Relaxed surfaces of MgZrLu3N5 (Cm)

Miller indices refer to the conventional cell with roughly a = 10.9 Å, b = 3.3 Å, c = 8.1 Å, beta = 119.5°. A slab's termination, or an adsorbate's site, needn't be the most stable one. Unless it was free, the lattice is the bulk crystal's, which may come from another functional.

A (31-2) slab (15 Lu, 5 Mg, 25 N and 5 Zr atoms), relaxed in r2SCAN with the first 10 atoms held:
50
Lattice="7.3277 0 0 -0.0493 7.3768 0 0 0 24.7305" pbc="T T F"
N 2.153 0.728 12.323
Lu 4.429 1.501 12.315
Lu 1.413 2.948 12.319
N 3.657 3.697 12.323
Mg 5.831 4.459 12.295
N 0.676 5.193 12.292
Lu 2.963 5.901 12.35
N 5.154 6.668 12.321
Zr 7.24 7.355 12.335
N 6.623 2.109 12.439
N 2.146 0.809 7.739
Lu 4.455 1.477 7.679
N 6.648 2.255 7.697
N 3.576 3.676 7.695
Lu 5.867 4.461 7.664
Lu 2.863 5.901 7.669
N 5.079 6.651 7.701
Mg 7.295 0.107 7.823
Zr 1.405 2.87 7.809
N 0.734 5.054 7.833
N 1.419 2.968 9.944
N 5.895 4.453 9.94
Lu 2.18 0.718 10.003
N 4.419 1.488 9.956
Mg 6.552 2.254 9.973
Lu 3.724 3.69 10.004
Zr 0.655 5.164 9.986
N 2.851 5.889 9.961
Lu 5.119 6.67 9.974
N -0.011 7.272 10.118
N 7.313 0.029 14.648
N 4.451 1.513 14.613
Lu 3.666 3.71 14.645
Lu 2.265 0.738 14.693
Zr 6.541 2.162 14.692
N 1.423 2.945 14.685
Lu 0.686 5.168 14.66
N 2.903 5.912 14.677
Mg 5.083 6.664 14.665
N 5.87 4.336 14.771
Mg 4.39 1.504 16.835
N 2.205 0.74 16.945
N 6.58 2.223 16.858
N 3.708 3.731 16.941
Zr 5.805 4.44 16.871
N 5.149 6.503 16.944
Lu 1.501 2.942 16.993
N 0.643 5.133 16.952
Lu 2.955 5.961 16.973
Lu 7.237 7.37 16.974

A (010) slab (21 Lu, 7 Mg, 35 N and 7 Zr atoms), relaxed in r2SCAN:
70
Lattice="8.0738 0 0 2.6135 9.4683 0 0 0 25.1503" pbc="T T F"
Lu 5.434 1.994 7.677
Lu 2.724 3.846 7.703
Lu 7.986 5.706 7.703
N 4.081 5.76 7.709
N 6.504 9.282 7.694
N 1.38 2.049 7.793
N 6.749 3.752 7.812
Zr 5.286 7.534 7.823
N 9.327 7.521 7.754
Mg 10.623 9.36 7.944
N 6.682 1.027 9.145
Zr 8.078 2.808 9.129
Lu 2.668 0.929 9.18
N 4.045 2.864 9.162
Mg 5.35 4.749 9.176
N 9.365 4.727 9.17
Lu 2.625 6.644 9.211
N 6.617 6.637 9.239
N 4.064 8.436 9.239
Lu 8.021 8.558 9.183
Lu 5.416 1.941 10.929
Lu 2.742 3.806 10.943
N 4.04 5.734 10.949
Lu 7.993 5.651 10.938
N 9.362 7.585 10.944
N 6.617 9.425 10.942
Mg 8.055 0.017 11.006
N 1.293 1.895 10.953
N 6.821 3.724 10.989
Zr 5.285 7.518 10.988
Lu 2.67 0.934 12.575
N 6.746 1 12.575
Zr 8.051 2.801 12.575
N 4.024 2.856 12.575
N 1.303 4.704 12.575
Mg 5.35 4.728 12.575
Lu 2.621 6.655 12.575
N 6.61 6.654 12.575
N 4.09 8.425 12.575
Lu 8.06 8.559 12.575
Mg 8.055 0.017 14.144
N 1.293 1.895 14.197
Lu 5.416 1.941 14.222
N 6.821 3.724 14.162
Lu 2.742 3.806 14.208
N 4.04 5.734 14.201
Lu 7.993 5.651 14.212
Zr 5.285 7.518 14.162
N 9.362 7.585 14.206
N 6.617 9.425 14.209
Lu 2.625 6.644 15.939
N 6.617 6.637 15.912
N 4.064 8.436 15.912
Lu 2.668 0.929 15.97
N 6.682 1.027 16.005
Zr 8.078 2.808 16.021
N 4.045 2.864 15.988
Mg 5.35 4.749 15.974
N 9.365 4.727 15.98
Lu 8.021 8.558 15.967
Mg 10.623 9.36 17.206
N 6.749 3.752 17.338
Zr 5.286 7.534 17.327
N 1.38 2.049 17.357
Lu 2.724 3.846 17.447
Lu 7.986 5.706 17.448
N 4.081 5.76 17.441
N 9.327 7.521 17.396
Lu 5.434 1.994 17.473
N 6.504 9.282 17.456

A (101) slab (15 Lu, 5 Mg, 25 N and 5 Zr atoms), relaxed in r2SCAN with the first 10 atoms held:
50
Lattice="3.3034 0 0 0 16.5173 0 0 0 24.615" pbc="T T F"
N 0 3.324 12.248
Mg 1.652 1.709 12.315
Lu 1.652 4.984 12.275
N 0 6.624 12.304
Lu 1.652 8.239 12.256
N 0 13.276 12.335
N 0 16.372 12.316
N 0 9.929 12.364
Lu 1.652 11.586 12.355
Zr 1.652 14.867 12.367
N 0 0.025 7.709
Lu 1.652 1.631 7.688
N 0 6.648 7.748
N 0 9.711 7.743
N 0 13.214 7.714
Lu 1.652 14.79 7.65
N 0 3.33 7.811
Lu 1.652 5.014 7.769
Zr 1.652 8.284 7.838
Mg 1.652 11.626 7.774
N 1.652 8.268 9.928
Lu 0 13.18 9.948
N 1.652 1.717 9.978
Zr 0 3.302 10.016
N 1.652 4.837 9.991
Mg 0 6.644 9.996
Lu 0 9.965 9.98
N 1.652 11.564 10.041
N 1.652 14.882 10.021
Lu 0 16.509 10.016
Lu 0 0.003 14.609
Lu 0 3.263 14.57
Lu 0 6.687 14.641
N 1.652 8.308 14.6
N 1.652 14.88 14.574
N 1.652 1.685 14.656
N 1.652 4.987 14.714
Zr 0 9.929 14.692
N 1.652 11.422 14.663
Mg 0 13.248 14.654
Zr 1.652 5.019 16.837
Mg 1.652 8.323 16.835
N 0 9.893 16.814
N 0 0.036 16.903
Lu 1.652 1.645 16.938
N 0 3.412 16.917
N 0 6.47 16.898
Lu 1.652 11.554 16.916
N 0 13.208 16.879
Lu 1.652 14.812 16.862

A (201) slab (24 Lu, 8 Mg, 40 N and 8 Zr atoms), relaxed in r2SCAN with the first 30 atoms held:
80
Lattice="6.6069 0 0 1.6517 11.7957 0 0 0 28.2016" pbc="T T F"
N 1.652 2.588 11.851
N 4.955 2.588 11.851
Lu 3.303 0.935 12.203
Lu 6.607 0.935 12.203
N 3.303 11.107 12.537
N 6.607 11.107 12.537
Lu 1.652 9.429 12.762
Lu 4.955 9.429 12.762
N 3.303 7.855 13.126
N 6.607 7.855 13.126
Lu 1.652 6.241 13.42
Lu 4.955 6.241 13.42
N 3.303 4.608 13.719
N 6.607 4.608 13.719
Mg 1.652 3.038 14.101
Mg 4.955 3.038 14.101
N 3.303 1.219 14.466
N 6.607 1.219 14.466
Zr 3.303 11.549 14.811
Zr 6.607 11.549 14.811
N 1.652 9.983 15.092
N 4.955 9.983 15.092
Lu 3.303 8.33 15.443
Lu 6.607 8.33 15.443
N 1.652 6.706 15.778
N 4.955 6.706 15.778
Lu 3.303 5.028 16.003
Lu 6.607 5.028 16.003
N 1.652 3.454 16.366
N 4.955 3.454 16.366
Mg 1.652 11.136 7.795
N 3.216 9.818 8.051
N 6.693 9.819 8.052
Zr 4.955 8.594 8.399
Zr 1.651 8.404 8.522
N 3.311 6.902 8.7
N 6.601 6.901 8.694
Lu 1.653 5.313 9.023
Lu 4.955 5.378 9.016
N 3.301 3.706 9.349
N 6.609 3.713 9.387
N 6.606 0.464 9.636
Lu 1.676 2.125 9.599
Lu 4.932 2.141 9.595
N 3.303 0.545 9.977
Lu 3.344 10.687 10.143
Lu 6.566 10.692 10.14
N 4.955 9.031 10.434
N 1.653 8.973 10.517
Mg 3.314 7.408 10.902
Mg 6.596 7.414 10.903
N 1.658 5.612 11.216
N 4.95 5.637 11.216
Zr 3.304 4.174 11.613
Zr 6.607 4.161 11.59
Lu 3.302 1.813 16.661
Lu 6.608 1.82 16.671
N 1.651 0.201 16.929
N 4.956 0.216 16.93
Mg 1.647 10.391 17.35
Mg 4.96 10.391 17.352
N 3.303 8.623 17.727
N 6.605 8.68 17.66
Zr 1.701 7.127 18.113
Zr 4.906 7.132 18.111
N 3.303 5.532 18.218
N 6.607 5.548 18.455
Lu 1.669 3.836 18.618
Lu 4.937 3.848 18.613
N 3.308 2.308 18.903
N 6.603 2.31 18.893
Lu 1.652 0.577 19.204
Lu 4.956 0.626 19.201
N 1.662 10.894 19.506
N 4.944 10.895 19.501
Lu 6.607 9.345 19.802
Lu 3.303 9.189 19.932
N 1.568 7.761 20.085
N 5.038 7.761 20.086
Mg 6.606 6.53 20.381
